Relaxed structures from a DFT study of W(CO)6 adsorbed on bare CoSi2(111), ending in a Si-Co-Si trilayer

They can include metastable forms and reference structures, such as a clean host or a free molecule. Learned potentials proposed many of the starting structures, and made any amorphous part.

A slab (C6Co27O6Si54W), relaxed in r2SCAN+rVV10 with the first 27 atoms held:
94
Lattice="11.2586 0 0 -5.6293 9.7502 0 0 0 29" pbc="T T F"
Si 0 0 5
Si 3.753 0 5
Si 7.506 0 5
Si -1.876 3.25 5
Si 1.876 3.25 5
Si 5.629 3.25 5
Si -3.753 6.5 5
Si 0 6.5 5
Si 3.753 6.5 5
Co 0 2.167 5.766
Co 3.753 2.167 5.766
Co 7.506 2.167 5.766
Co -1.876 5.417 5.766
Co 1.876 5.417 5.766
Co 5.629 5.417 5.766
Co -3.753 8.667 5.766
Co 0 8.667 5.766
Co 3.753 8.667 5.766
Si 1.876 1.083 6.532
Si 5.629 1.083 6.532
Si 9.382 1.083 6.532
Si 0 4.333 6.532
Si 3.753 4.333 6.532
Si 7.506 4.333 6.532
Si -1.876 7.583 6.532
Si 1.876 7.583 6.532
Si 5.629 7.583 6.532
Si 0.078 2.188 8.035
Si 3.73 2.199 8.007
Si 7.468 2.218 8.009
Si -1.863 5.41 8.049
Si -3.734 8.64 8.044
Si -0.03 8.644 8.022
Si 3.774 8.654 8.029
Si 1.877 5.429 8.054
Si 5.622 5.409 8.053
Co 5.559 1.088 8.793
Co 9.413 1.139 8.751
Co 7.505 4.328 8.842
Co 1.941 1.052 8.877
Co 0.023 4.319 8.866
Co 3.74 4.332 8.853
Co -1.863 7.57 8.913
Co 1.883 7.63 8.947
Co 5.625 7.593 8.93
Si 7.504 0.106 9.259
Si 0.006 0.055 9.46
Si -1.872 3.243 9.616
Si 5.621 3.227 9.604
Si 0.001 6.45 9.641
Si 7.515 6.464 9.629
Si 1.89 3.214 9.665
Si 3.761 6.444 9.663
Si -1.864 9.7 9.685
Si 5.597 0.994 11.048
Si 9.377 0.973 11.041
Si 3.768 4.231 11.141
Si 7.514 4.244 11.128
Si 1.93 0.954 11.179
Si -0.014 4.201 11.164
Si 1.912 7.268 11.21
Si 5.611 7.359 11.228
Si -1.861 7.498 11.216
Co 1.867 9.469 11.41
Co 5.61 9.584 11.705
Co 5.676 3.092 11.891
Co 9.33 3.053 11.929
Co -0.004 6.367 11.947
Co 7.528 6.394 11.916
Co 1.872 3.095 11.975
Co 3.764 6.348 12.015
Co -1.8 9.651 12.262
Si -0.019 1.994 12.489
Si -1.877 5.231 12.546
Si -3.839 8.547 12.539
Si 0.162 8.55 12.5
Si 3.693 8.59 12.535
Si 7.485 1.847 12.552
Si 3.778 2.155 12.578
Si 5.651 5.236 12.613
Si 1.88 5.227 12.653
C 7.312 0.065 13.384
O 2.814 9.206 13.912
C -2.366 9.33 13.953
O -3.505 8.87 14.296
W -0.403 9.663 14.785
C 5.147 1.972 15.1
C -0.209 7.676 15.133
O -0.09 6.61 15.541
O 5.169 3 15.607
C 1.105 9.735 16.155
C -1.667 9.626 16.337
O 1.929 9.749 16.942
O -2.412 9.554 17.201

A slab (C6Co27O6Si54W), relaxed in r2SCAN+rVV10 with the first 27 atoms held:
94
Lattice="11.2586 0 0 -5.6293 9.7502 0 0 0 29" pbc="T T F"
Si 0 0 5
Si 3.753 0 5
Si 7.506 0 5
Si -1.876 3.25 5
Si 1.876 3.25 5
Si 5.629 3.25 5
Si -3.753 6.5 5
Si 0 6.5 5
Si 3.753 6.5 5
Co 0 2.167 5.766
Co 3.753 2.167 5.766
Co 7.506 2.167 5.766
Co -1.876 5.417 5.766
Co 1.876 5.417 5.766
Co 5.629 5.417 5.766
Co -3.753 8.667 5.766
Co 0 8.667 5.766
Co 3.753 8.667 5.766
Si 1.876 1.083 6.532
Si 5.629 1.083 6.532
Si 9.382 1.083 6.532
Si 0 4.333 6.532
Si 3.753 4.333 6.532
Si 7.506 4.333 6.532
Si -1.876 7.583 6.532
Si 1.876 7.583 6.532
Si 5.629 7.583 6.532
Si 3.748 2.176 8.027
Si 7.484 2.166 8.041
Si -1.881 5.43 8.049
Si 1.879 5.399 8.037
Si 5.628 5.404 8.035
Si -3.753 8.672 8.035
Si -0.008 8.676 8.034
Si 3.768 8.671 8.043
Si 0.041 2.149 8.052
Co 9.399 1.089 8.819
Co 0.004 4.316 8.835
Co 3.748 4.332 8.834
Co 7.507 4.329 8.829
Co 1.885 7.578 8.821
Co 5.637 7.582 8.831
Co 1.921 1.058 8.905
Co 5.595 1.084 8.861
Co -1.879 7.615 8.89
Si 7.512 0.005 9.514
Si 0.009 6.491 9.531
Si 1.886 3.242 9.647
Si 9.38 3.25 9.624
Si 5.624 3.26 9.626
Si 3.761 6.492 9.604
Si 7.502 6.494 9.598
Si 5.629 9.745 9.591
Si -1.865 9.748 9.708
Si 5.571 1.107 11.142
Si 9.368 1.085 11.127
Si 0.005 4.302 11.127
Si 7.499 4.344 11.106
Si 3.752 4.354 11.114
Si 1.927 7.594 11.1
Si 5.61 7.55 11.111
Si 1.914 1.039 11.226
Si -1.901 7.609 11.194
Co 7.467 0.053 11.843
Co 0.021 6.492 11.788
Co 1.873 3.226 11.946
Co 9.38 3.24 11.928
Co 5.62 3.256 11.92
Co -3.762 6.514 11.886
Co 3.743 6.519 11.915
Co 5.597 9.734 11.876
Co -1.832 9.74 12.347
Si 7.505 2.235 12.532
Si -1.881 5.405 12.497
Si 1.879 5.392 12.536
Si 0.076 8.579 12.476
Si -0.012 2.163 12.566
Si 3.749 2.275 12.597
Si 5.618 5.417 12.575
Si -3.887 8.627 12.632
Si 3.743 8.665 12.634
C 1.619 9.434 13.666
C -2.353 9.344 14.027
O 2.732 8.931 14.145
O -3.476 8.876 14.4
W -0.348 9.466 14.915
C 5.469 1.772 15.185
C -0.467 7.456 15.193
O -0.509 6.359 15.518
O 5.581 2.813 15.645
C 1.04 9.274 16.375
C -1.658 9.675 16.443
O 1.804 9.129 17.209
O 3.223 0.014 17.3

A slab (C6Co27O6Si54W), relaxed in r2SCAN+rVV10 with the first 27 atoms held:
94
Lattice="11.2586 0 0 -5.6293 9.7502 0 0 0 29" pbc="T T F"
Si 0 0 5
Si 3.753 0 5
Si 7.506 0 5
Si -1.876 3.25 5
Si 1.876 3.25 5
Si 5.629 3.25 5
Si -3.753 6.5 5
Si 0 6.5 5
Si 3.753 6.5 5
Co 0 2.167 5.766
Co 3.753 2.167 5.766
Co 7.506 2.167 5.766
Co -1.876 5.417 5.766
Co 1.876 5.417 5.766
Co 5.629 5.417 5.766
Co -3.753 8.667 5.766
Co 0 8.667 5.766
Co 3.753 8.667 5.766
Si 1.876 1.083 6.532
Si 5.629 1.083 6.532
Si 9.382 1.083 6.532
Si 0 4.333 6.532
Si 3.753 4.333 6.532
Si 7.506 4.333 6.532
Si -1.876 7.583 6.532
Si 1.876 7.583 6.532
Si 5.629 7.583 6.532
Si 0.007 2.165 8.042
Si 3.758 2.163 8.041
Si 7.51 2.165 8.042
Si -1.871 5.413 8.04
Si 1.881 5.411 8.042
Si 5.636 5.411 8.042
Si -3.745 8.664 8.042
Si 0.003 8.664 8.042
Si 3.758 8.663 8.043
Co 1.884 1.081 8.844
Co 5.633 1.081 8.844
Co 9.388 1.082 8.842
Co 0.005 4.33 8.845
Co 3.758 4.328 8.844
Co 7.512 4.33 8.845
Co -1.871 7.579 8.845
Co 1.88 7.579 8.842
Co 5.637 7.579 8.842
Si -1.871 3.248 9.638
Si 1.881 3.247 9.639
Si 5.635 3.247 9.639
Si -3.746 6.496 9.638
Si 0.004 6.496 9.638
Si 3.758 6.495 9.626
Si -5.623 9.748 9.625
Si -1.871 9.746 9.639
Si 1.88 9.748 9.625
Si 1.891 1.078 11.141
Si 5.638 1.078 11.141
Si 9.393 1.079 11.137
Si 0.011 4.327 11.139
Si 3.764 4.323 11.141
Si 7.517 4.327 11.139
Si -1.865 7.577 11.139
Si 1.885 7.575 11.137
Si 5.642 7.575 11.137
Co -1.867 3.245 11.935
Co 1.887 3.244 11.937
Co 5.638 3.243 11.937
Co -3.743 6.494 11.935
Co 0.009 6.494 11.935
Co 3.763 6.493 11.916
Co -5.619 9.745 11.916
Co -1.867 9.745 11.937
Co 1.885 9.745 11.916
Si 0.006 2.163 12.584
Si 3.759 2.163 12.603
Si 7.513 2.163 12.584
Si -1.87 5.412 12.594
Si 1.882 5.412 12.584
Si 5.637 5.412 12.584
Si -3.746 8.662 12.583
Si 0.006 8.662 12.584
Si 3.759 8.662 12.575
O 1.435 0.802 15.563
O 6.091 0.83 15.57
O 3.739 4.849 15.569
C 2.283 1.298 16.147
C 5.236 1.317 16.153
C 3.744 3.866 16.152
W 3.752 2.16 17.287
C 3.76 0.492 18.475
C 2.301 2.983 18.474
C 5.188 3.001 18.482
O 1.493 3.44 19.141
O -1.866 9.315 19.142
O 5.985 3.468 19.153

A slab (C6Co27O6Si54W), relaxed in r2SCAN+rVV10 with the first 27 atoms held:
94
Lattice="11.2586 0 0 -5.6293 9.7502 0 0 0 29" pbc="T T F"
Si 0 0 5
Si 3.753 0 5
Si 7.506 0 5
Si -1.876 3.25 5
Si 1.876 3.25 5
Si 5.629 3.25 5
Si -3.753 6.5 5
Si 0 6.5 5
Si 3.753 6.5 5
Co 0 2.167 5.766
Co 3.753 2.167 5.766
Co 7.506 2.167 5.766
Co -1.876 5.417 5.766
Co 1.876 5.417 5.766
Co 5.629 5.417 5.766
Co -3.753 8.667 5.766
Co 0 8.667 5.766
Co 3.753 8.667 5.766
Si 1.876 1.083 6.532
Si 5.629 1.083 6.532
Si 9.382 1.083 6.532
Si 0 4.333 6.532
Si 3.753 4.333 6.532
Si 7.506 4.333 6.532
Si -1.876 7.583 6.532
Si 1.876 7.583 6.532
Si 5.629 7.583 6.532
Si 7.511 2.162 8.027
Si -1.87 5.412 8.037
Si 1.878 5.437 8.049
Si 5.632 5.415 8.038
Si -3.747 8.662 8.039
Si 0.008 8.667 8.03
Si 3.745 8.668 8.031
Si -0.023 2.154 8.051
Si 3.775 2.154 8.05
Co 1.878 1.077 8.829
Co 0.001 4.332 8.834
Co 3.76 4.33 8.828
Co 7.514 4.326 8.828
Co -1.862 7.58 8.838
Co 5.626 7.586 8.825
Co 5.663 1.067 8.874
Co 9.352 1.067 8.879
Co 1.875 7.61 8.88
Si 11.257 0 9.625
Si -1.873 3.249 9.638
Si 1.877 3.247 9.61
Si 5.634 3.247 9.63
Si -3.75 6.499 9.579
Si 3.751 6.499 9.623
Si -1.87 9.747 9.605
Si 0.009 6.494 9.65
Si 1.875 9.745 9.717
Si 1.883 1.071 11.123
Si -0.001 4.325 11.124
Si 3.765 4.325 11.116
Si 7.5 4.346 11.106
Si -1.869 7.559 11.123
Si 5.645 7.571 11.105
Si 5.655 1.078 11.173
Si 9.351 1.077 11.176
Si 1.873 7.614 11.184
Co 11.246 0.002 11.917
Co 1.877 3.238 11.9
Co 5.631 3.246 11.929
Co -1.881 3.264 11.938
Co 3.749 6.502 11.912
Co 7.509 6.488 11.861
Co -1.855 9.745 11.888
Co 0.025 6.476 11.956
Co 7.48 0.001 12.299
Si 1.902 5.375 12.54
Si -3.758 8.664 12.535
Si 0.006 2.17 12.555
Si 3.734 2.169 12.568
Si 7.51 2.29 12.599
Si -1.856 5.444 12.624
Si 5.622 5.426 12.567
Si 3.836 8.614 12.584
Si -0.102 8.564 12.668
C 7.547 0.181 14.022
W -0.435 6.684 14.863
C -0.128 4.671 15.146
C -2.437 6.363 15.148
O 7.592 0.294 15.17
C 1.573 7.003 15.178
C -0.864 8.657 15.201
O 0.026 3.592 15.489
O -3.504 6.205 15.537
O 2.645 7.144 15.551
O -1.144 9.693 15.607
C -0.42 6.654 16.852
O -0.412 6.644 17.997

A slab (C6Co27O6Si54W), relaxed in rev-vdW-DF2 with the first 27 atoms held:
94
Lattice="11.3464 0 0 -5.6732 9.8263 0 0 0 29.2262" pbc="T T F"
Si 0 0 5.039
Si 3.782 0 5.039
Si 7.564 0 5.039
Si -1.891 3.275 5.039
Si 1.891 3.275 5.039
Si 5.673 3.275 5.039
Si -3.782 6.551 5.039
Si 0 6.551 5.039
Si 3.782 6.551 5.039
Co 0 2.184 5.811
Co 3.782 2.184 5.811
Co 7.565 2.184 5.811
Co -1.891 5.459 5.811
Co 1.891 5.459 5.811
Co 5.673 5.459 5.811
Co -3.782 8.735 5.811
Co 0 8.735 5.811
Co 3.782 8.735 5.811
Si 1.891 1.091 6.583
Si 5.673 1.091 6.583
Si 9.455 1.091 6.583
Si 0 4.367 6.583
Si 3.782 4.367 6.583
Si 7.564 4.367 6.583
Si -1.891 7.642 6.583
Si 1.891 7.642 6.583
Si 5.673 7.642 6.583
Si 0.077 2.193 8.107
Si 3.751 2.213 8.075
Si 7.536 2.229 8.077
Si 5.669 5.438 8.105
Si -1.876 5.461 8.114
Si 1.888 5.463 8.114
Si -3.768 8.714 8.107
Si -0.031 8.72 8.086
Si 3.809 8.72 8.095
Co 9.496 1.137 8.838
Co 5.603 1.108 8.87
Co 0.021 4.349 8.936
Co 3.766 4.368 8.922
Co 7.571 4.361 8.91
Co 5.677 7.629 8.943
Co 1.946 1.058 8.97
Co -1.877 7.645 8.986
Co 1.894 7.68 8.989
Si 7.563 0.097 9.351
Si 0.004 0.014 9.604
Si -1.886 3.268 9.708
Si 5.667 3.265 9.688
Si 0 6.508 9.713
Si 3.794 6.51 9.729
Si 7.574 6.524 9.705
Si 1.903 3.247 9.758
Si -1.878 9.793 9.781
Si 5.64 1.03 11.154
Si 9.451 1.008 11.157
Si 3.805 4.307 11.23
Si 7.572 4.323 11.214
Si 5.658 7.492 11.246
Si 1.947 0.99 11.299
Si -0.022 4.263 11.256
Si 1.931 7.369 11.281
Si -1.88 7.598 11.313
Co 1.881 9.582 11.53
Co 5.653 9.717 11.887
Co 9.392 3.116 12.039
Co 5.725 3.157 11.991
Co -0.003 6.449 12.028
Co 7.577 6.493 12.009
Co 1.89 3.171 12.082
Co 3.806 6.453 12.1
Co -1.811 9.764 12.392
Si 0.158 8.639 12.625
Si 7.537 1.906 12.696
Si -0.019 2.08 12.656
Si 3.81 2.218 12.71
Si -1.898 5.319 12.683
Si 5.696 5.332 12.732
Si -3.881 8.641 12.688
Si 3.73 8.692 12.687
Si 1.902 5.326 12.776
C 7.355 0.103 13.513
O 2.806 9.322 14.057
C -2.356 9.45 14.103
O -3.49 8.983 14.466
W -0.385 9.796 14.923
C 5.246 2.04 15.207
C -0.236 7.8 15.282
O 5.287 3.084 15.703
O -0.146 6.721 15.687
C 6.787 0.024 16.308
C 4.035 0.001 16.495
O 7.601 0.025 17.119
O -2.373 9.801 17.381

A slab (C6Co27O6Si54W), relaxed in vdW-DF2 with the first 27 atoms held:
94
Lattice="11.6053 0 0 -5.8027 10.0505 0 0 0 29.8932" pbc="T T F"
Si 0 0 5.154
Si 3.869 0 5.154
Si 7.737 0 5.154
Si -1.934 3.35 5.154
Si 1.934 3.35 5.154
Si 5.802 3.35 5.154
Si -3.869 6.7 5.154
Si 0 6.7 5.154
Si 3.869 6.7 5.154
Co 0 2.234 5.944
Co 3.869 2.234 5.944
Co 7.737 2.234 5.944
Co -1.934 5.584 5.944
Co 1.934 5.584 5.944
Co 5.802 5.584 5.944
Co -3.869 8.934 5.944
Co 0 8.934 5.944
Co 3.869 8.934 5.944
Si 1.934 1.116 6.733
Si 5.802 1.116 6.733
Si 9.671 1.116 6.733
Si 0 4.466 6.733
Si 3.869 4.466 6.733
Si 7.737 4.466 6.733
Si -1.934 7.817 6.733
Si 1.934 7.817 6.733
Si 5.802 7.817 6.733
Si 0.09 2.233 8.295
Si 3.837 2.262 8.258
Si 7.711 2.274 8.266
Si -1.929 5.596 8.299
Si 1.928 5.577 8.295
Si 5.801 5.558 8.278
Si -3.862 8.914 8.286
Si -0.026 8.925 8.267
Si 3.899 8.925 8.278
Co 9.722 1.168 9.046
Co 5.737 1.138 9.079
Co 0.008 4.448 9.137
Co 3.857 4.47 9.129
Co 7.741 4.462 9.123
Co 5.808 7.797 9.129
Co 1.993 1.077 9.2
Co -1.923 7.833 9.212
Co 1.937 7.843 9.176
Si 7.747 0.093 9.565
Si -0.004 0.007 9.853
Si 5.8 3.34 9.932
Si 0.005 6.657 9.925
Si 7.743 6.678 9.947
Si 1.939 3.334 9.969
Si 9.667 3.341 9.953
Si 3.882 6.665 9.952
Si -1.911 10.028 10.028
Si 5.773 1.047 11.43
Si 9.677 1.03 11.443
Si -0.058 4.376 11.523
Si 3.902 4.413 11.494
Si 7.732 4.463 11.484
Si 1.98 7.552 11.54
Si 5.796 7.676 11.473
Si 2.02 1.012 11.605
Si -1.931 7.809 11.605
Co 1.937 9.807 11.783
Co 5.8 9.956 12.197
Co 5.864 3.212 12.295
Co 9.572 3.188 12.336
Co 1.909 3.28 12.327
Co -0.012 6.628 12.283
Co 7.746 6.676 12.308
Co 3.905 6.617 12.364
Co -1.825 10.013 12.777
Si -0.028 2.163 12.982
Si 3.85 2.323 13.013
Si -1.945 5.444 13
Si -3.98 8.86 13.041
Si 0.201 8.873 12.959
Si 3.849 8.893 12.998
Si 7.705 1.907 13.051
Si 1.948 5.485 13.069
Si 5.817 5.458 13.06
C 7.54 0.08 13.845
O 2.89 9.525 14.361
C -2.361 9.664 14.532
O -3.51 9.217 14.862
W -0.345 9.839 15.436
C 5.582 1.883 15.708
C -0.405 7.78 15.697
O -0.433 6.667 16.011
O 5.684 2.96 16.114
C 1.232 9.692 16.789
C -1.591 9.945 17.065
O 2.075 9.572 17.562
O -2.321 9.998 17.957

A slab (C6Co27O6Si54W), relaxed in rev-vdW-DF2 with the first 27 atoms held:
94
Lattice="11.3464 0 0 -5.6732 9.8263 0 0 0 29.2262" pbc="T T F"
Si 0 0 5.039
Si 3.782 0 5.039
Si 7.564 0 5.039
Si -1.891 3.275 5.039
Si 1.891 3.275 5.039
Si 5.673 3.275 5.039
Si -3.782 6.551 5.039
Si 0 6.551 5.039
Si 3.782 6.551 5.039
Co 0 2.184 5.811
Co 3.782 2.184 5.811
Co 7.565 2.184 5.811
Co -1.891 5.459 5.811
Co 1.891 5.459 5.811
Co 5.673 5.459 5.811
Co -3.782 8.735 5.811
Co 0 8.735 5.811
Co 3.782 8.735 5.811
Si 1.891 1.091 6.583
Si 5.673 1.091 6.583
Si 9.455 1.091 6.583
Si 0 4.367 6.583
Si 3.782 4.367 6.583
Si 7.564 4.367 6.583
Si -1.891 7.642 6.583
Si 1.891 7.642 6.583
Si 5.673 7.642 6.583
Si -0.023 2.171 8.115
Si 3.804 2.17 8.112
Si 7.569 2.179 8.088
Si -1.886 5.454 8.098
Si 1.891 5.48 8.112
Si 5.674 5.457 8.099
Si -3.776 8.729 8.101
Si 0.007 8.735 8.092
Si 3.774 8.736 8.094
Co 1.893 1.086 8.899
Co 5.707 1.076 8.945
Co 0.001 4.366 8.907
Co 3.787 4.363 8.898
Co 7.57 4.359 8.896
Co -1.875 7.638 8.91
Co 5.669 7.645 8.896
Co 9.425 1.075 8.954
Co 1.887 7.669 8.958
Si 0 0 9.711
Si -1.888 3.276 9.725
Si 1.892 3.271 9.7
Si 5.676 3.272 9.715
Si -3.779 6.549 9.67
Si 0.008 6.544 9.743
Si 3.781 6.549 9.71
Si -1.885 9.822 9.697
Si 1.888 9.821 9.806
Si 1.901 1.075 11.213
Si 0 4.359 11.219
Si 3.795 4.358 11.207
Si 7.554 4.382 11.19
Si -1.885 7.618 11.216
Si 5.692 7.627 11.195
Si 5.703 1.086 11.267
Si 9.418 1.084 11.275
Si 1.886 7.68 11.287
Co 11.335 0.002 12.02
Co -1.897 3.292 12.04
Co 1.892 3.26 12.008
Co 5.671 3.272 12.031
Co 7.568 6.538 11.972
Co 3.777 6.552 12.015
Co -1.867 9.82 11.997
Co 0.025 6.526 12.069
Co 7.536 0.003 12.418
Si 0.005 2.186 12.686
Si 3.762 2.182 12.71
Si 7.566 2.32 12.732
Si 1.917 5.414 12.675
Si 5.667 5.469 12.707
Si -3.784 8.732 12.677
Si 3.871 8.679 12.717
Si -1.875 5.488 12.754
Si -0.109 8.629 12.805
C 7.622 0.191 14.152
W -0.428 6.741 15.013
O 7.685 0.31 15.308
C -0.145 4.716 15.265
C -2.44 6.446 15.302
C 1.592 7.04 15.305
C -0.846 8.721 15.364
O -0.008 3.62 15.593
O -3.518 6.304 15.691
O 2.676 7.177 15.672
O -1.128 9.765 15.773
C -0.394 6.693 17.005
O -0.37 6.671 18.159

A slab (C6Co27O6Si54W), relaxed in vdW-DF2 with the first 27 atoms held:
94
Lattice="11.6053 0 0 -5.8027 10.0505 0 0 0 29.8932" pbc="T T F"
Si 0 0 5.154
Si 3.869 0 5.154
Si 7.737 0 5.154
Si -1.934 3.35 5.154
Si 1.934 3.35 5.154
Si 5.802 3.35 5.154
Si -3.869 6.7 5.154
Si 0 6.7 5.154
Si 3.869 6.7 5.154
Co 0 2.234 5.944
Co 3.869 2.234 5.944
Co 7.737 2.234 5.944
Co -1.934 5.584 5.944
Co 1.934 5.584 5.944
Co 5.802 5.584 5.944
Co -3.869 8.934 5.944
Co 0 8.934 5.944
Co 3.869 8.934 5.944
Si 1.934 1.116 6.733
Si 5.802 1.116 6.733
Si 9.671 1.116 6.733
Si 0 4.466 6.733
Si 3.869 4.466 6.733
Si 7.737 4.466 6.733
Si -1.934 7.817 6.733
Si 1.934 7.817 6.733
Si 5.802 7.817 6.733
Si -0.021 2.22 8.298
Si 3.896 2.215 8.291
Si 7.741 2.23 8.264
Si -1.928 5.58 8.274
Si 1.933 5.611 8.294
Si 5.802 5.578 8.275
Si -3.851 8.922 8.282
Si 0.006 8.937 8.268
Si 3.855 8.929 8.276
Co 1.943 1.108 9.106
Co 0.004 4.471 9.118
Co 3.868 4.461 9.101
Co 7.74 4.459 9.092
Co -1.906 7.808 9.128
Co 5.801 7.816 9.094
Co 5.84 1.099 9.157
Co 9.639 1.096 9.162
Co 1.92 7.842 9.189
Si 1.937 3.342 9.943
Si 5.803 3.349 9.942
Si -3.863 6.699 9.903
Si 3.87 6.695 9.939
Si -5.796 10.048 9.938
Si -1.924 10.044 9.949
Si -1.93 3.352 9.953
Si 0.008 6.687 10.021
Si 1.929 10.045 10.079
Si 7.727 4.486 11.434
Si 1.956 1.088 11.482
Si 5.842 1.116 11.539
Si 9.629 1.095 11.544
Si 0.006 4.455 11.488
Si 3.879 4.459 11.469
Si -1.917 7.795 11.494
Si 5.824 7.798 11.451
Si 1.911 7.867 11.588
Co 7.739 6.694 12.246
Co 11.597 0.002 12.29
Co -1.933 3.35 12.31
Co 1.938 3.323 12.299
Co 5.798 3.356 12.301
Co 3.859 6.703 12.287
Co -1.888 10.042 12.302
Co 0.015 6.655 12.423
Co 7.705 0.014 12.751
Si 0.011 2.234 13.014
Si 3.849 2.235 13.039
Si 7.733 2.412 13.038
Si 1.977 5.517 12.991
Si -1.962 5.58 13.013
Si 5.798 5.603 13.027
Si -3.875 8.939 12.996
Si 3.979 8.87 13.028
Si -0.127 8.799 13.194
C 7.849 0.229 14.517
O 7.961 0.372 15.665
W -0.415 7.152 15.688
C -0.201 5.065 15.763
C -2.491 6.93 15.835
O -0.098 3.929 15.943
C 1.66 7.331 15.863
C -0.753 9.191 16.01
O -3.613 6.819 16.087
O 2.792 7.397 16.085
O 4.812 0.232 16.303
C -0.402 7.05 17.708
O -0.383 6.995 18.864
